Relaxed structures: P42/mnm MoO2(101) on F-43m GaP(110)

3 cells of MoO2(101) on 4 of GaP(110), with [10-1] along [001]; the film is strained by +4.3% and −3.1% in the plane and −0.8% along its normal. The learned potential PET-MAD placed the film on the substrate, for up to three pairs of terminations. DFT then relaxed up to 6 Å on each side of the interface, with the rest of the substrate held and the rest of the film rigid, and the same atoms of each slab alone.

The strained slab of P42/mnm MoO2(101) alone (30 Mo and 60 O atoms), relaxed in r2SCAN+rVV10:
90
Lattice="0 5.4344 0 -15.3709 0 0 0 0 24" pbc="T T F"
O -12.447 1.084 6.793
O -7.323 1.084 6.792
O -2.199 1.084 6.793
O -12.262 3.801 6.793
O -7.138 3.801 6.793
O -2.014 3.801 6.793
Mo -13.546 2.457 7.313
Mo -8.422 2.457 7.313
Mo -3.298 2.457 7.313
Mo -11.163 5.174 7.314
Mo -6.039 5.174 7.314
Mo -0.916 5.174 7.314
O -15.158 1.58 7.854
O -10.034 1.58 7.854
O -4.911 1.58 7.853
O -14.675 4.296 7.853
O -9.551 4.296 7.853
O -4.427 4.296 7.853
O -12.642 2.56 9.03
O -7.518 2.56 9.03
O -2.395 2.56 9.03
O -12.067 5.277 9.03
O -6.944 5.277 9.03
O -1.82 5.277 9.03
Mo -11.07 1.528 9.744
Mo -5.946 1.528 9.744
Mo -0.823 1.528 9.744
Mo -13.639 4.245 9.746
Mo -8.515 4.245 9.746
Mo -3.392 4.245 9.745
O -14.697 0.412 10.263
O -9.573 0.412 10.263
O -4.449 0.412 10.263
O -15.136 3.129 10.263
O -10.012 3.129 10.263
O -4.889 3.129 10.263
O -12.134 1.097 11.365
O -7.011 1.097 11.365
O -1.887 1.097 11.365
O -12.575 3.815 11.366
O -7.451 3.815 11.366
O -2.327 3.815 11.366
Mo -11.073 2.695 11.914
Mo -5.95 2.695 11.914
Mo -0.826 2.695 11.914
Mo -13.635 5.415 11.914
Mo -8.512 5.415 11.914
Mo -3.388 5.415 11.914
O -14.612 1.652 12.615
O -9.488 1.652 12.615
O -4.364 1.652 12.615
O -15.22 4.367 12.615
O -10.096 4.367 12.615
O -4.973 4.367 12.615
O -12.052 2.673 13.697
O -6.928 2.673 13.697
O -1.804 2.673 13.697
O -12.656 5.391 13.697
O -7.532 5.391 13.697
O -2.409 5.391 13.697
Mo -13.572 1.647 14.408
Mo -8.449 1.647 14.408
Mo -3.325 1.647 14.408
Mo -11.136 4.364 14.411
Mo -6.012 4.364 14.411
Mo -0.888 4.364 14.411
O -15.13 0.529 14.934
O -10.006 0.529 14.934
O -4.882 0.529 14.934
O -14.702 3.247 14.937
O -9.579 3.247 14.937
O -4.455 3.247 14.937
O -12.544 1.296 16.154
O -7.42 1.296 16.154
O -2.296 1.296 16.154
O -12.166 4.014 16.156
O -7.043 4.014 16.156
O -1.919 4.014 16.156
Mo -10.918 0.121 16.552
Mo -5.795 0.121 16.552
Mo -0.671 0.121 16.552
Mo -13.787 2.838 16.552
Mo -8.663 2.838 16.552
Mo -3.54 2.838 16.552
O -15.057 1.686 17.261
O -9.934 1.686 17.261
O -4.81 1.686 17.261
O -14.774 4.405 17.26
O -9.65 4.405 17.26
O -4.527 4.405 17.26
